Relaxed structures: Fm-3m Ca(110) on Aea2 Si2CN4(100)

6 cells of Ca(110) on 4 of Si2CN4(100), with [1-1-1] along [001]; the film is strained by +2.4% and +0.5% in the plane and −0.5% along its normal. The learned potential PET-MAD placed the film on the substrate, for up to three pairs of terminations. DFT then relaxed up to 6 Å on each side of the interface, with the rest of the substrate held and the rest of the film rigid, and the same atoms of each slab alone.

The interface (C28Ca36N112Si56), relaxed in r2SCAN+rVV10:
232
Lattice="-9.6703 0 0 0 -13.9368 0 0 0 43.2" pbc="T T F"
N -5.568 -11.256 7.481
N -0.733 -11.256 7.481
N -7.986 -4.288 7.481
N -3.151 -4.288 7.481
N -7.784 -13.101 7.906
N -2.949 -13.101 7.906
C -5.122 -7.334 7.937
C -0.287 -7.334 7.937
N -5.366 -6.132 7.906
N -0.531 -6.132 7.906
C -7.54 -0.365 7.937
C -2.705 -0.365 7.937
Si -7.058 -11.605 7.974
Si -2.223 -11.605 7.974
N -4.987 -8.512 7.967
N -0.152 -8.512 7.967
Si -9.476 -4.636 7.974
Si -4.641 -4.636 7.974
N -7.405 -1.544 7.967
N -2.57 -1.544 7.967
Si -4.857 -10.147 8.496
Si -0.022 -10.147 8.496
Si -7.274 -3.179 8.496
Si -2.439 -3.179 8.496
N -8.007 -10.44 8.773
N -3.172 -10.44 8.773
N -5.59 -3.472 8.773
N -0.755 -3.472 8.773
N -5.573 -10.196 10.112
N -0.738 -10.196 10.112
N -7.99 -3.227 10.112
N -3.155 -3.227 10.112
Si -7.252 -9.835 10.231
Si -2.417 -9.835 10.231
Si -9.669 -2.866 10.231
Si -4.834 -2.866 10.231
N -7.523 -8.173 10.414
N -2.688 -8.173 10.414
N -5.106 -1.205 10.414
N -0.27 -1.205 10.414
C -7.47 -7.007 10.713
C -2.635 -7.007 10.713
C -5.052 -0.038 10.713
C -0.217 -0.038 10.713
N -5.063 -12.806 11
N -0.228 -12.806 11
N -7.481 -5.837 11
N -2.646 -5.837 11
Si -9.666 -11.149 11.34
Si -4.831 -11.149 11.34
Si -7.248 -4.181 11.34
Si -2.413 -4.181 11.34
N -7.998 -10.747 11.499
N -3.163 -10.747 11.499
N -5.581 -3.779 11.499
N -0.746 -3.779 11.499
N -5.572 -10.769 12.85
N -0.737 -10.769 12.85
N -7.989 -3.801 12.85
N -3.154 -3.801 12.85
Si -7.247 -11.121 13.005
Si -2.412 -11.121 13.005
Si -9.665 -4.153 13.005
Si -4.83 -4.153 13.005
N -7.527 -12.741 13.389
N -2.692 -12.741 13.389
N -5.109 -5.772 13.389
N -0.274 -5.772 13.389
C -5.077 -6.968 13.53
C -0.242 -6.968 13.53
C -7.495 0 13.53
C -2.66 0 13.53
N -5.109 -8.164 13.671
N -0.274 -8.164 13.671
N -7.527 -1.196 13.671
N -2.692 -1.196 13.671
Si -9.665 -9.784 14.056
Si -4.83 -9.784 14.056
Si -7.247 -2.816 14.056
Si -2.412 -2.816 14.056
N -7.989 -10.136 14.21
N -3.154 -10.136 14.21
N -5.572 -3.167 14.21
N -0.737 -3.167 14.21
N -5.572 -10.136 15.573
N -0.737 -10.136 15.573
N -7.989 -3.167 15.573
N -3.154 -3.167 15.573
Si -7.247 -9.784 15.728
Si -2.412 -9.784 15.728
Si -9.665 -2.816 15.728
Si -4.83 -2.816 15.728
N -7.527 -8.164 16.112
N -2.692 -8.164 16.112
N -5.109 -1.196 16.112
N -0.274 -1.196 16.112
C -7.495 -6.968 16.254
C -2.66 -6.968 16.254
C -5.077 0 16.254
C -0.242 0 16.254
N -5.109 -12.741 16.395
N -0.274 -12.741 16.395
N -7.527 -5.772 16.395
N -2.692 -5.772 16.395
Si -9.665 -11.121 16.779
Si -4.83 -11.121 16.779
Si -7.247 -4.153 16.779
Si -2.412 -4.153 16.779
N -7.989 -10.769 16.934
N -3.154 -10.769 16.934
N -5.572 -3.801 16.934
N -0.737 -3.801 16.934
N -5.572 -10.769 18.297
N -0.737 -10.769 18.297
N -7.989 -3.801 18.297
N -3.154 -3.801 18.297
Si -7.247 -11.121 18.451
Si -2.412 -11.121 18.451
Si -9.665 -4.153 18.451
Si -4.83 -4.153 18.451
N -7.527 -12.741 18.836
N -2.692 -12.741 18.836
N -5.109 -5.772 18.836
N -0.274 -5.772 18.836
C -5.077 -6.968 18.977
C -0.242 -6.968 18.977
C -7.495 0 18.977
C -2.66 0 18.977
N -5.109 -8.164 19.118
N -0.274 -8.164 19.118
N -7.527 -1.196 19.118
N -2.692 -1.196 19.118
Si -9.665 -9.784 19.503
Si -4.83 -9.784 19.503
Si -7.247 -2.816 19.503
Si -2.412 -2.816 19.503
N -7.989 -10.136 19.657
N -3.154 -10.136 19.657
N -5.572 -3.167 19.657
N -0.737 -3.167 19.657
N -0.74 -10.202 21.018
N -5.585 -10.149 21.018
N -7.998 -3.163 21.01
N -3.132 -3.164 21.025
Si -7.259 -9.771 21.178
Si -2.413 -9.845 21.187
Si -0.007 -2.898 21.2
Si -4.806 -2.8 21.157
N -5.005 -1.133 21.448
N -2.647 -8.224 21.575
N -7.505 -8.144 21.567
C -2.647 -7.024 21.582
N -2.707 -5.821 21.589
C -5.075 -13.908 21.738
C -7.468 -6.943 21.674
C -0.17 -0.088 21.736
N -0.112 -12.828 21.759
N -7.489 -5.747 21.789
N -0.265 -1.304 21.82
N -5.206 -12.753 22.086
Si -9.663 -11.168 22.237
Si -2.418 -4.254 22.168
Si -7.242 -4.119 22.222
Si -4.867 -11.079 22.273
N -0.72 -3.974 22.348
N -5.568 -3.775 22.332
N -3.174 -10.821 22.378
N -8.007 -10.735 22.401
N -3.174 -4.047 23.688
N -0.766 -10.992 23.762
N -5.596 -10.67 23.793
Si -4.865 -4.238 23.844
N -7.986 -3.767 23.752
N -7.181 -1.119 23.767
C -7.26 -13.866 23.939
Si -2.455 -11.256 23.906
Si -9.625 -4.301 23.891
Si -7.286 -10.966 23.953
N -2.838 -12.972 24.061
N -5.323 -5.919 24.119
C -2.577 -0.232 24.135
C -0.027 -7.165 24.244
C -4.774 -7.021 24.155
N -2.341 -1.414 24.221
N -0.321 -8.338 24.289
N -4.289 -8.121 24.284
N -9.411 -5.978 24.285
N -7.36 -12.703 24.365
Ca -9.642 -1.338 24.641
Si -2.451 -3.123 25.02
Si -7.12 -2.606 24.967
Si -0.104 -9.983 25.127
N -0.767 -3.501 25.124
N -5.62 -3.409 25.094
Ca -4.925 -12.74 25.242
N -3.223 -10.529 25.237
Si -4.798 -9.736 25.166
N -8.083 -10.281 25.262
Ca -2.301 -8.119 25.77
Ca -7.159 -5.397 25.775
Ca -8.383 -12.339 26.637
Ca -4.535 -2.526 26.919
Ca -7.027 -9.207 27.2
Ca -2.18 -11.049 27.416
Ca -1.127 -4.215 27.456
Ca -7.865 -1.902 28.038
Ca -4.397 -6.295 28.357
Ca -5.172 -13.287 28.661
Ca -1.517 -0.551 29.583
Ca -1.194 -7.775 29.683
Ca -7.759 -5.359 29.814
Ca -4.616 -9.797 30.098
Ca -8.105 -12.029 30.22
Ca -4.657 -2.946 30.356
Ca -4.628 -13.349 32.01
Ca -1.405 -11.026 32.01
Ca -7.851 -8.703 32.01
Ca -4.628 -6.38 32.01
Ca -1.405 -4.058 32.01
Ca -7.851 -1.735 32.01
Ca -7.854 -12.195 33.939
Ca -4.631 -9.872 33.939
Ca -1.407 -7.549 33.939
Ca -7.854 -5.226 33.939
Ca -4.631 -2.903 33.939
Ca -1.407 -0.581 33.939
Ca -4.634 -13.36 35.796
Ca -1.411 -11.037 35.796
Ca -7.858 -8.714 35.796
Ca -4.634 -6.391 35.796
Ca -1.411 -4.068 35.796
Ca -7.858 -1.746 35.796

The strained slab of Fm-3m Ca(110) alone (Ca36), relaxed in r2SCAN+rVV10:
36
Lattice="-9.6703 0 0 0 -13.9368 0 0 0 23.04" pbc="T T F"
Ca -7.949 -12.189 6.772
Ca -4.728 -9.864 6.773
Ca -1.502 -7.546 6.775
Ca -7.951 -5.22 6.767
Ca -4.727 -2.899 6.771
Ca -1.501 -0.579 6.77
Ca -4.729 -13.35 8.61
Ca -1.507 -11.03 8.612
Ca -7.953 -8.704 8.612
Ca -4.731 -6.38 8.612
Ca -1.506 -4.061 8.611
Ca -7.952 -1.737 8.609
Ca -7.959 -12.192 10.527
Ca -4.737 -9.867 10.525
Ca -1.516 -7.546 10.528
Ca -7.962 -5.221 10.525
Ca -4.737 -2.897 10.526
Ca -1.512 -0.577 10.526
Ca -4.744 -13.354 12.487
Ca -1.52 -11.031 12.487
Ca -7.967 -8.709 12.487
Ca -4.744 -6.386 12.487
Ca -1.52 -4.063 12.487
Ca -7.967 -1.74 12.487
Ca -7.97 -12.2 14.416
Ca -4.746 -9.877 14.416
Ca -1.523 -7.554 14.416
Ca -7.97 -5.232 14.416
Ca -4.746 -2.909 14.416
Ca -1.523 -0.586 14.416
Ca -4.75 -13.365 16.273
Ca -1.526 -11.042 16.273
Ca -7.973 -8.719 16.273
Ca -4.75 -6.396 16.273
Ca -1.526 -4.074 16.273
Ca -7.973 -1.751 16.273
